Relaxed surfaces of HgHf5Ba24O36 (P-1)

Miller indices refer to the conventional cell with roughly a = 10.4 Å, b = 10.4 Å, c = 12.9 Å, alpha = 91.2°, beta = 89.7°, gamma = 119.8°. A slab's termination, or an adsorbate's site, needn't be the most stable one. Unless it was free, the lattice is the bulk crystal's, which may come from another functional.

A (2-10) slab (48 Ba, 10 Hf, 2 Hg and 72 O atoms), relaxed in r2SCAN with the first 54 atoms held:
132
Lattice="12.9097 0 0 0.3874 18.0598 0 0 0 24.8329" pbc="T T F"
O 7.446 1.353 10.486
O 3.485 4.607 10.456
O 11.566 7.005 10.537
O 7.97 10.555 10.505
O 12.351 16.619 10.519
O 3.467 13.558 10.583
O 3.456 1.633 10.823
O 7.463 4.324 10.831
O 11.948 10.378 10.826
O 7.851 7.599 10.865
O 12.337 13.613 10.892
O 3.457 16.491 10.901
Ba 1.109 5.991 11.242
Ba 10.067 18.015 11.246
Ba 5.678 12.04 11.253
O 9.939 2.717 11.485
O 0.978 3.234 11.456
O 1.385 8.806 11.508
O 5.42 9.256 11.509
O 5.935 14.885 11.546
Ba 1.406 11.794 11.645
O 9.879 15.225 11.555
Ba 1.197 0.316 11.676
Ba 9.794 5.653 11.735
Ba 5.53 6.278 11.678
Ba 9.948 12.255 11.689
Ba 5.823 17.801 11.712
Ba 3.405 3.338 13.098
Ba 7.765 9.249 13.121
Ba 3.639 14.795 13.144
Ba 7.67 2.712 13.155
Ba 12.003 8.675 13.157
Ba 12.181 15.256 13.188
O 11.815 0.185 13.325
O 3.261 6.274 13.348
O 3.708 11.825 13.278
O 7.652 12.165 13.287
O 8.167 17.794 13.324
O 12.222 5.756 13.377
Ba 12.091 3 13.591
Ba 3.52 9.035 13.587
Ba 7.909 15.01 13.58
O 10.13 10.559 13.932
O 1.25 13.437 13.941
O 5.348 1.392 13.968
O 5.737 4.667 14.002
O 9.744 7.358 14.01
O 1.639 16.672 14.007
O 10.12 13.493 14.25
O 1.634 1.986 14.296
O 5.754 7.638 14.347
O 1.236 10.432 14.314
O 5.617 16.496 14.328
O 9.715 4.384 14.377
Ba 3.736 12.615 8.009
Ba 7.717 0.384 8.12
O 3.429 2.931 8.145
O 7.473 3.065 8.163
Ba 3.21 5.588 8.161
Ba 12.028 6.323 8.228
O 7.911 8.763 8.215
O 11.981 9.178 8.189
Ba 7.701 11.604 8.2
O 12.319 14.841 8.219
O 3.477 15.299 8.223
Ba 12.067 17.548 8.157
Ba 7.663 5.979 8.515
Ba 12.299 12.008 8.483
Ba 3.669 18.013 8.471
O 9.927 1.45 8.864
O 0.97 4.532 8.865
O 1.407 7.571 8.916
O 5.495 10.514 8.86
O 5.936 13.596 8.927
O 9.887 16.496 8.9
O 1.786 11.404 9.015
O 9.884 4.653 9.121
O 1.029 1.269 9.183
O 5.356 7.338 9.183
O 9.862 13.293 9.23
O 5.909 16.821 9.209
Ba 3.368 9.237 9.578
Ba 11.906 2.947 9.665
Ba 5.466 2.964 9.724
Ba 7.892 15.071 9.712
Hf 2.195 2.948 9.759
Hf 8.73 3.009 9.764
Hf 6.595 8.937 9.783
Ba 9.889 8.922 9.789
Hg 0.225 9 9.838
Hf 11.07 14.917 9.824
Ba 1.441 15.014 9.779
Hf 4.714 15.127 9.853
Ba 3.311 0.068 15.044
Hf 8.873 11.924 14.98
Hf 2.518 12.134 15.009
Hg 0.452 18.051 14.995
Hf 6.605 0.054 15.05
Hf 4.47 5.982 15.069
Ba 7.734 6.026 15.109
Hf 11.004 6.043 15.074
Ba 5.695 11.98 15.121
Ba 12.146 12.036 15.054
Ba 1.293 6.044 15.168
Ba 10.219 17.814 15.255
O 7.678 10.229 15.623
O 3.725 13.757 15.603
O 7.844 1.653 15.65
O 3.316 4.338 15.712
O 12.171 7.722 15.65
O 11.801 15.647 15.818
O 11.793 1.42 15.917
O 3.7 10.555 15.933
O 7.651 13.454 15.906
O 12.23 4.459 15.968
O 3.273 7.541 15.969
O 8.092 16.536 15.973
Ba 5.537 3.011 16.318
Ba 9.918 9.037 16.362
Ba 1.288 15.042 16.35
O 5.289 0.227 16.617
Ba 1.172 2.668 16.605
O 10.11 11.751 16.61
O 1.268 12.21 16.613
Ba 5.886 15.447 16.633
O 1.606 17.872 16.644
Ba 9.99 3.403 16.672
O 5.726 5.926 16.67
O 9.771 6.06 16.688
Ba 5.482 8.607 16.713
Ba 1.521 9.503 16.676
Ba 9.851 14.436 16.824

A (10-1) slab (48 Ba, 10 Hf, 2 Hg and 72 O atoms), relaxed in r2SCAN with the first 56 atoms held:
132
Lattice="10.4104 0 0 4.9602 15.707 0 0 0 30.6626" pbc="T T F"
Hf 5.1 10.424 12.247
Ba 12.197 9.391 12.647
O 12.045 14.792 12.597
Ba 6.587 4.333 12.777
O 11.265 6.796 12.832
O 1.066 1.977 12.911
Ba 10.367 4.348 12.89
O 11.03 11.963 12.919
O 5.78 12.322 12.889
O 6.804 9.497 13.108
Ba 6.989 14.926 13.171
Hf 10.325 13.885 13.495
O 3.823 5.466 13.736
O 8.733 2.544 13.879
Ba 13.636 12.855 13.896
Ba 5.078 7.702 14.045
O 4.693 0.102 14.078
Ba 8.911 7.813 14.074
O 4.075 10.146 14.086
O 14.787 15.481 14.149
Ba 3.35 2.807 14.236
O 8.642 12.978 14.392
Hf 10.496 1.705 14.755
O 6.898 6.031 15.092
Ba 7.21 0.608 15.155
O 5.927 3.302 15.325
O 11.415 8.833 15.312
Ba 6.568 11.219 15.33
O 11.388 13.693 15.338
O 11.15 3.623 15.351
Ba 10.357 11.257 15.353
Ba 12.307 6.16 15.478
O 1.81 0.828 15.612
Hg 5.24 5.141 15.953
O 8.671 9.453 16.295
Ba 8.584 4.121 16.429
O 9.476 1.448 16.595
O 9.74 6.658 16.556
O 4.553 6.979 16.582
O 4.053 12.295 16.569
Ba 5.083 14.732 16.554
Ba 8.873 14.77 16.577
O 3.583 4.251 16.815
Ba 3.271 9.673 16.752
Hf 10.395 8.576 17.152
O 6.799 13.011 17.515
Ba 7.131 7.474 17.671
O 6.405 0.135 17.82
Ba 1.57 2.468 17.833
O 5.787 10.179 17.829
O 11.064 10.507 17.758
Ba 5.403 2.579 17.862
O 12.158 7.738 18.028
Ba 12.215 13.133 18.011
O 6.658 4.816 18.171
Hf 5.115 12.103 18.412
Ba 5.043 5.489 7.514
O 6.409 3.599 7.92
O 6.179 14.28 7.915
Ba 7.377 1.098 8.283
Hg 0.261 0.252 8.366
O 12.194 10.896 8.702
O 3.601 4.123 8.806
Ba 10.071 9.736 8.818
O 9.817 2.005 8.95
O 4.873 1.309 9.248
Ba 8.414 14.507 9.213
Ba 8.596 4.524 9.329
O 9.109 7.143 9.278
Ba 3.539 9.516 9.379
O 9.325 12.058 9.512
O 13.337 14.828 9.622
Hf 5.262 3.305 9.691
O 5.794 5.464 9.986
Ba 5.044 13.069 9.974
Ba 1.865 2.634 10.104
O 11.978 7.983 10.16
O 6.018 10.503 10.405
Ba 11.757 12.842 10.401
O 11.023 5.025 10.523
O 7.086 2.693 10.638
Ba 7.032 7.885 10.693
O 6.305 15.299 10.696
Hf 10.365 7.02 10.897
Ba 3.247 5.928 11.204
O 13.815 11.296 11.394
O 4.278 3.211 11.529
O 9.58 8.896 11.536
Ba 9.177 0.685 11.642
Ba 5.454 0.817 11.692
O 4.353 8.46 11.695
O 9.286 14.136 11.718
Ba 8.407 11.416 11.836
O 8.518 6.042 11.959
O 3.653 0.732 18.744
Ba 8.474 11.045 18.682
Ba 3.786 6.081 18.946
O 14.645 14.053 18.89
Ba 10.513 5.84 19.032
O 9.4 8.307 19.004
O 9.6 3.46 19.12
Ba 8.683 0.9 19.167
O 9.688 13.614 19.154
O 13.898 11.207 19.361
Hf 10.273 15.498 19.688
O 2.113 4.376 19.92
Ba 6.904 14.745 20.005
O 0.887 1.431 20.216
Ba 12.072 9.614 20.174
O 5.974 1.858 20.3
O 6.313 7.105 20.286
O 6.002 12.32 20.277
Ba 7.258 4.321 20.579
O 12.045 14.9 20.672
Ba 5.753 10.028 21.043
Hf 10.414 3.094 21.082
Ba 3.36 2.334 21.214
O 8.331 10.395 21.169
Ba 13.734 13.047 21.24
O 3.463 7.722 21.326
O 9.928 5.204 21.438
O 9.247 15.422 21.461
Ba 8.576 7.993 21.6
O 11.803 11.647 21.646
O 8.729 2.26 21.689
Ba 9.653 12.613 21.732
Hf 5.178 6.915 21.876
O 4.829 4.986 21.998
Ba 6.79 0.933 22.427
Ba 1.914 5.501 22.409
O 1.383 3.183 22.541
O 6.349 8.015 22.96

A (1-11) slab (48 Ba, 10 Hf, 2 Hg and 72 O atoms), relaxed in r2SCAN with the first 56 atoms held:
132
Lattice="10.4319 0 0 5.0295 15.6177 0 0 0 30.7143" pbc="T T F"
Hf 5.102 0.206 12.228
Ba 1.783 1.248 12.658
O 6.627 11.466 12.736
O 11.344 3.924 12.777
Ba 10.223 6.309 12.788
O 10.787 13.887 12.803
Ba 6.518 6.246 12.854
O 11.231 8.734 12.862
O 5.571 14.286 12.929
O 6.836 1.069 13.082
Ba 12.044 11.376 13.101
Hf 4.915 12.365 13.516
O 8.439 8.033 13.805
Ba 8.242 13.394 13.881
Ba 8.926 2.808 14.045
O 4.092 0.462 14.076
Ba 5.178 2.891 14.078
O 4.243 10.426 14.129
O 9.468 10.85 14.104
O 3.995 5.305 14.158
Ba 3.024 7.952 14.355
O 13.599 13.243 14.372
Hf 10.136 8.926 14.69
O 7.13 4.443 14.752
O 10.82 7.011 15.239
Ba 6.828 9.974 15.155
Ba 4.874 15.017 15.339
Ba 11.56 15.01 15.301
O 0.912 1.817 15.376
O 5.662 7.354 15.368
O 5.918 12.611 15.375
Ba 1.683 4.559 15.631
O 11.855 9.826 15.575
Hg 5.002 5.48 15.947
O 8.582 1.135 16.319
Ba 8.322 6.402 16.263
O 4.343 3.607 16.526
O 9.093 9.144 16.518
O 9.117 13.967 16.519
Ba 10.16 11.561 16.555
Ba 13.906 11.569 16.594
Ba 3.177 0.987 16.739
O 9.617 3.95 16.656
O 2.875 6.518 17.143
Hf 10.3 2.035 17.204
Ba 6.981 3.009 17.539
O 11.868 13.335 17.522
O 6.01 5.656 17.736
O 0.537 0.111 17.79
O 5.762 0.535 17.765
Ba 4.827 8.07 17.816
Ba 11.511 8.153 17.85
O 5.913 10.499 17.819
Ba 6.792 13.184 18.013
O 1.566 2.928 18.09
Hf 10.12 14.214 18.378
Ba 4.94 5.063 7.472
O 11.302 12.012 7.846
O 6.243 6.975 7.915
Ba 7.092 9.489 8.281
Hg 10.415 10.302 8.304
O 6.835 15.338 8.678
Ba 10.105 0.883 8.775
O 3.469 6.33 8.806
O 9.592 8.55 8.905
O 9.125 3.437 9.202
Ba 13.532 11.792 9.19
Ba 8.47 6.064 9.301
O 4.564 9.164 9.273
Ba 3.536 1.123 9.369
O 14.376 14.207 9.496
Hf 5.115 7.199 9.717
O 7.971 11.453 9.67
Ba 12.158 7.905 9.949
Ba 10.077 13.212 9.898
O 5.719 5.08 9.958
O 1.581 2.665 10.124
O 5.975 0.162 10.363
O 11 5.609 10.433
Ba 6.381 13.432 10.42
O 6.889 7.924 10.622
O 11.398 11.053 10.591
Ba 7.02 2.72 10.661
Hf 10.348 3.61 10.839
Ba 3.161 4.644 11.166
O 8.398 14.992 11.396
O 9.625 1.734 11.492
O 4.096 7.233 11.545
Ba 8.867 9.882 11.578
O 4.359 2.199 11.737
Ba 5.108 9.714 11.708
O 3.941 12.078 11.703
O 8.56 4.579 11.771
Ba 13.451 14.829 11.814
O 13.615 9.934 18.802
Ba 13.472 15.188 18.825
Ba 3.432 4.637 18.898
O 9.337 12.273 18.907
O 9.167 2.305 19.003
Ba 10.245 4.761 19.078
O 9.126 7.073 19.105
Ba 8.27 9.662 19.152
O 4.328 12.703 19.272
O 8.476 15.128 19.272
Hf 4.903 10.799 19.714
Ba 11.986 11.612 20.043
O 5.918 3.648 20.169
O 11.985 6.321 20.169
O 5.564 8.692 20.227
O 11.062 14.214 20.241
Ba 1.316 0.95 20.309
O 10.842 9.194 20.292
Ba 6.931 6.314 20.456
Ba 5.171 0.878 20.69
O 6.702 11.349 20.692
Hf 10.073 7.473 21.114
O 9.231 0.276 21.24
O 3.168 3 21.348
Ba 2.945 8.275 21.299
Ba 8.527 13.123 21.279
O 9.505 5.304 21.483
O 3.92 10.803 21.52
Ba 8.36 2.603 21.596
O 8.295 8.234 21.649
Hf 4.888 3.818 21.844
O 6.744 14.537 21.79
Ba 4.563 13.61 21.916
O 4.575 5.75 22.017
Ba 6.377 9.558 22.418
Ba 11.917 5.106 22.486
O 11.331 7.432 22.659
O 6.065 2.592 22.792
